Relaxed structures: R-3m RbLaSe2(10-14) on Pnma Ca2Ge(100)

2 cells of RbLaSe2(10-14) on 2 of Ca2Ge(100), with [1-210] along [001]; the film is strained by +2.5% and +1.3% in the plane and −0.5% along its normal. The learned potential PET-MAD placed the film on the substrate, for up to three pairs of terminations. DFT then relaxed up to 6 Å on each side of the interface, with the rest of the substrate held and the rest of the film rigid, and the same atoms of each slab alone.

The interface (48 Ca, 24 Ge, 12 La, 12 Rb and 24 Se atoms), relaxed in r2SCAN+rVV10:
120
Lattice="0 8.9986 0 -9.6456 0 0 0 0 53.76" pbc="T T F"
Ca -8.441 7.314 6.671
Ca -3.619 7.314 6.671
Ca -8.445 3.648 7.145
Ca -3.622 3.648 7.145
Ge -6.031 5.561 7.766
Ge -1.208 5.561 7.766
Ge -8.44 0.964 8.238
Ge -3.617 0.964 8.238
Ca -6.027 8.479 8.865
Ca -1.205 8.479 8.865
Ca -6.025 2.901 9.751
Ca -1.202 2.901 9.751
Ca -8.438 6.122 10.117
Ca -3.615 6.122 10.117
Ca -8.441 0.69 11.205
Ca -3.618 0.69 11.205
Ge -8.44 3.572 11.912
Ge -3.617 3.572 11.912
Ge -6.029 8.071 11.858
Ge -1.206 8.071 11.858
Ca -6.029 5.186 12.614
Ca -1.206 5.186 12.614
Ca -6.029 1.605 13.648
Ca -1.206 1.605 13.648
Ca -8.44 7.394 13.929
Ca -3.617 7.394 13.929
Ca -8.44 3.813 14.964
Ca -3.617 3.813 14.964
Ge -8.44 0.927 15.719
Ge -3.617 0.927 15.719
Ge -6.029 5.427 15.666
Ge -1.206 5.427 15.666
Ca -6.029 8.312 16.422
Ca -1.206 8.312 16.422
Ca -6.029 2.895 17.456
Ca -1.206 2.895 17.456
Ca -8.44 6.104 17.737
Ca -3.617 6.104 17.737
Ca -8.44 0.687 18.771
Ca -3.617 0.687 18.771
Ge -8.44 3.572 19.527
Ge -3.617 3.572 19.527
Ge -6.029 8.071 19.474
Ge -1.206 8.071 19.474
Ca -6.029 5.186 20.229
Ca -1.206 5.186 20.229
Ca -6.029 1.605 21.264
Ca -1.206 1.605 21.264
Ca -8.44 7.394 21.545
Ca -3.617 7.394 21.545
Ca -8.44 3.813 22.579
Ca -3.617 3.813 22.579
Ge -3.615 0.939 23.286
Ge -8.443 0.963 23.313
Ge -6.029 5.427 23.281
Ge -1.206 5.427 23.281
Ca -6.044 8.294 24.008
Ca -1.191 8.3 24.019
Ca -6.001 2.908 25.038
Ca -1.226 2.931 25.064
Ca -3.611 6.04 25.471
Ca -8.457 6.077 25.534
Ca -3.612 0.529 26.289
Ca -8.445 0.586 26.343
Ge -6.054 8.084 26.977
Ge -1.176 8.068 27.028
Ge -3.611 3.476 27.285
Ge -8.468 3.489 27.571
Ca -6.011 5.407 28.11
Ca -1.242 5.395 28.186
Ca -5.968 1.75 28.405
Ca -1.274 1.754 28.443
Rb -3.623 8.014 30.645
La -8.422 8.036 30.782
Se -6.403 5.795 30.909
La -8.395 3.564 30.968
Se -6.426 1.28 31.092
Rb -3.674 3.584 31.137
Se -0.881 5.772 31.066
Se -0.875 1.304 31.179
Se -8.546 8.024 33.833
Se -8.551 3.554 33.992
La -0.944 5.801 34.15
La -0.929 1.278 34.181
Rb -5.777 5.819 34.197
Rb -5.771 1.263 34.269
Se -3.002 8.038 34.315
Se -2.992 3.539 34.374
Se -0.996 1.293 37.182
Se -0.996 5.792 37.182
Rb -7.891 3.541 37.367
La -3.065 3.537 37.364
Rb -7.891 8.04 37.367
La -3.065 8.036 37.364
Se -5.133 1.285 37.55
Se -5.133 5.784 37.55
Se -3.147 3.543 40.391
Se -3.147 8.042 40.391
La -5.216 1.287 40.573
Rb -0.396 1.291 40.576
La -5.216 5.786 40.573
Rb -0.396 5.791 40.576
Se -7.284 3.534 40.759
Se -7.284 8.034 40.759
Se -5.264 1.287 43.608
Se -5.264 5.786 43.608
La -7.309 3.54 43.792
Rb -2.543 3.538 43.775
La -7.309 8.039 43.792
Rb -2.543 8.037 43.775
Se -9.405 1.289 43.867
Se -9.405 5.788 43.867
La -9.597 1.295 46.758
Se -7.486 3.539 46.77
La -9.597 5.794 46.758
Se -7.486 8.039 46.77
Rb -4.67 1.29 47.057
Se -1.85 3.54 47.114
Rb -4.67 5.789 47.057
Se -1.85 8.039 47.114

The strained slab of R-3m RbLaSe2(10-14) alone (12 La, 12 Rb and 24 Se atoms), relaxed in r2SCAN+rVV10:
48
Lattice="0 8.9986 0 -9.6456 0 0 0 0 30.24" pbc="T T F"
Se -6.394 1.291 6.985
Rb -3.575 3.541 6.997
Se -6.394 5.79 6.985
Rb -3.576 8.042 6.996
Se -0.76 1.29 7.294
La -8.31 3.541 7.308
Se -0.76 5.79 7.294
La -8.31 8.04 7.308
Se -8.508 3.538 10.208
Se -8.507 8.037 10.208
Rb -5.723 1.286 10.326
La -0.959 1.289 10.294
Rb -5.722 5.784 10.325
La -0.959 5.788 10.295
Se -2.999 3.537 10.469
Se -2.999 8.036 10.469
Se -0.983 1.288 13.331
Se -0.983 5.787 13.331
Rb -7.878 3.536 13.516
La -3.052 3.531 13.513
Rb -7.878 8.035 13.516
La -3.052 8.031 13.513
Se -5.12 1.28 13.699
Se -5.12 5.779 13.699
Se -3.134 3.538 16.54
Se -3.134 8.037 16.54
La -5.203 1.282 16.723
Rb -0.383 1.286 16.725
La -5.203 5.781 16.723
Rb -0.383 5.786 16.725
Se -7.271 3.529 16.908
Se -7.271 8.029 16.908
Se -5.251 1.282 19.758
Se -5.251 5.781 19.758
La -7.296 3.535 19.941
Rb -2.53 3.533 19.924
La -7.296 8.034 19.941
Rb -2.53 8.032 19.924
Se -9.392 1.284 20.017
Se -9.392 5.783 20.017
La -9.583 1.29 22.907
Se -7.473 3.534 22.92
La -9.583 5.789 22.907
Se -7.473 8.034 22.92
Rb -4.657 1.285 23.206
Rb -4.657 5.784 23.206
Se -1.837 3.535 23.263
Se -1.837 8.034 23.263
